Relaxed surfaces of Ti2GeSi3 (Pmmn)

Miller indices refer to the conventional cell with roughly a = 3.6 Å, b = 3.6 Å, c = 13.8 Å. A slab's termination, or an adsorbate's site, needn't be the most stable one. Unless it was free, the lattice is the bulk crystal's, which may come from another functional.

A (001) slab (2 Ge, 6 Si and 4 Ti atoms), relaxed in r2SCAN with the first 4 atoms held:
12
Lattice="3.5529 0 0 0 3.582 0 0 0 26.8335" pbc="T T F"
Ti 0.888 2.686 11.895
Si 2.665 0.895 12.479
Ge 2.665 2.686 14.162
Ti 0.888 0.895 14.828
Si 0.888 2.686 7.46
Ti 2.665 0.895 7.935
Si 0.888 0.895 9.902
Si 2.665 2.686 9.901
Si 2.665 0.895 16.833
Si 0.888 2.686 16.834
Ti 2.665 2.686 18.804
Ge 0.888 0.895 19.407

A (113) slab (10 Ge, 30 Si and 20 Ti atoms), relaxed in r2SCAN:
60
Lattice="5.0452 0 0 2.461 15.7527 0 0 0 23.8937" pbc="T T F"
Ge 5.045 9.204 7.106
Si 1.28 1.43 7.272
Ge 5.09 15.137 7.319
Si 1.347 7.201 7.441
Si 2.585 4.237 7.487
Si 5.092 4.237 7.49
Ti 3.876 6.62 7.523
Si 3.795 12.136 7.491
Si 6.339 12.123 7.473
Ti 2.569 14.571 7.527
Ti 2.537 9.75 7.741
Ti 3.841 1.872 7.783
Si 3.822 0.049 9.518
Ge 2.57 7.9 9.529
Ti 1.322 5.409 9.618
Ti 5.087 13.313 9.599
Si 2.585 3.046 9.718
Si 5.114 3.043 9.714
Si 3.825 10.919 9.689
Si 6.337 10.927 9.699
Ti 5.114 8.546 9.837
Ti 1.35 0.669 9.86
Si 3.842 5.794 9.86
Ge 2.569 13.787 9.91
Ti 3.845 4.17 11.834
Ge 5.09 6.763 11.778
Ti 2.557 12.054 11.821
Si 3.808 14.724 11.825
Si 2.593 1.806 11.938
Si 6.343 9.684 11.942
Si 5.118 1.829 11.955
Si 3.829 9.703 11.952
Si 1.319 4.663 12.069
Ti 2.57 7.334 12.073
Ge 5.082 12.624 12.116
Ti 6.327 15.217 12.06
Ti 1.317 2.966 14.033
Ge 2.558 5.601 13.983
Si 6.331 13.593 14.033
Ti 5.059 10.841 14.056
Si 2.598 0.592 14.18
Si 5.127 0.589 14.175
Si 3.835 8.461 14.195
Si 6.347 8.469 14.205
Ti 5.086 6.075 14.294
Ti 3.805 13.978 14.275
Si 3.89 3.586 14.375
Ge 2.558 11.487 14.364
Ti 3.871 1.762 16.11
Ti 2.59 9.638 16.153
Ti 2.558 4.816 16.367
Si 1.333 7.251 16.403
Si 3.833 7.264 16.421
Ti 6.297 12.767 16.371
Si 2.542 15.15 16.407
Si 5.081 15.151 16.404
Si 3.781 12.187 16.453
Si 1.386 2.205 16.621
Ge 5.083 4.251 16.575
Ge 5.128 10.183 16.788

A (112) slab (10 Ge, 30 Si and 20 Ti atoms), relaxed in r2SCAN with the first 21 atoms held:
60
Lattice="5.0452 0 0 -0.0411 14.7083 0 0 0 26.2428" pbc="T T F"
Ge 2.553 9.18 11.177
Ti 0.031 9.807 11.405
Ti 1.302 6.618 11.584
Si 3.825 7.167 11.784
Si 0.051 4.325 12.089
Si 2.574 4.327 12.09
Si 3.845 1.484 12.394
Ti 1.323 2.033 12.595
Ti 2.553 13.553 12.773
Ge 0.031 14.179 13.002
Si 1.302 11.248 13.274
Si 3.825 11.247 13.274
Ge 0.051 8.315 13.546
Ti 2.574 8.941 13.775
Ti 3.845 5.753 13.953
Si 1.323 6.302 14.154
Si 0.072 3.462 14.459
Si 2.594 3.459 14.458
Si 1.343 0.619 14.764
Ti 3.866 1.168 14.964
Ti 0.051 12.688 15.143
Si 3.796 3.306 7.536
Si 0.033 5.986 7.524
Si 2.546 6.041 7.527
Ge 0.09 1.251 7.908
Ti 1.319 3.789 7.954
Ti 2.603 0.731 8.173
Si 1.27 13.024 8.464
Si 3.792 13.023 8.474
Ge -0.003 10.081 8.609
Si 1.346 8.077 9.073
Ti 2.528 10.661 9.093
Ti 3.862 7.494 9.251
Si 0.051 5.173 9.78
Si 2.583 5.178 9.768
Si 1.287 2.227 9.976
Ti 3.85 2.874 10.216
Ti 0.042 14.489 10.426
Ge 2.608 0.278 10.639
Si 1.287 12.137 10.847
Si 3.815 12.129 10.849
Ge 2.606 13.372 15.389
Si 1.323 10.383 15.687
Si 3.859 10.376 15.689
Ge 2.576 7.538 15.891
Ti 0.062 8.039 16.139
Ti 1.323 4.957 16.292
Si 3.887 5.57 16.507
Si 0.093 2.582 16.917
Si 2.598 2.562 16.96
Ti 1.324 0.24 17.202
Ti 2.611 11.839 17.441
Si 3.808 14.402 17.364
Si 1.367 9.522 18.046
Ge 0.104 12.467 17.972
Si 3.868 9.532 18.076
Ti 2.597 7.113 18.345
Ti 3.884 4.18 18.541
Ge 0.075 6.604 18.597
Si 1.388 4.567 18.94

A (012) slab (8 Ge, 24 Si and 16 Ti atoms), relaxed in r2SCAN:
48
Lattice="3.5529 0 0 0 15.5629 0 0 0 26.6485" pbc="T T F"
Ge 2.665 0.216 7.323
Si 0.888 8.011 7.389
Si 2.665 3.814 7.723
Si 0.888 11.581 7.75
Ti 2.665 6.342 8.468
Ti 0.888 14.103 8.512
Ti 0.888 1.873 8.651
Ti 2.665 9.661 8.659
Si 0.888 4.521 9.246
Si 2.665 12.295 9.273
Si 2.665 0.004 9.703
Ge 0.888 7.832 9.747
Si 0.888 10.211 10.426
Ge 2.665 2.303 10.494
Si 2.665 5.368 10.943
Si 0.888 13.149 10.95
Ti 0.888 0.169 11.603
Ti 2.665 7.95 11.627
Ti 0.888 3.591 11.892
Ti 2.665 11.385 11.892
Si 0.888 6.167 12.525
Si 2.665 13.954 12.526
Ge 0.888 9.405 12.832
Si 2.665 1.544 12.874
Ge 2.665 3.786 13.817
Si 0.888 11.647 13.774
Si 2.665 7.024 14.123
Si 0.888 14.8 14.123
Ti 0.888 1.806 14.756
Ti 2.665 9.6 14.757
Ti 0.888 5.24 15.022
Ti 2.665 13.022 15.045
Si 2.665 0.042 15.699
Si 0.888 7.823 15.706
Si 2.665 2.98 16.222
Ge 0.888 10.888 16.154
Ge 2.665 5.359 16.901
Si 0.888 13.187 16.945
Si 0.888 0.896 17.376
Si 2.665 8.67 17.403
Ti 0.888 3.53 17.989
Ti 2.665 11.318 17.998
Ti 2.665 14.651 18.137
Ti 0.888 6.849 18.181
Si 2.665 1.61 18.898
Si 0.888 9.377 18.925
Si 2.665 5.18 19.26
Ge 0.888 12.975 19.325
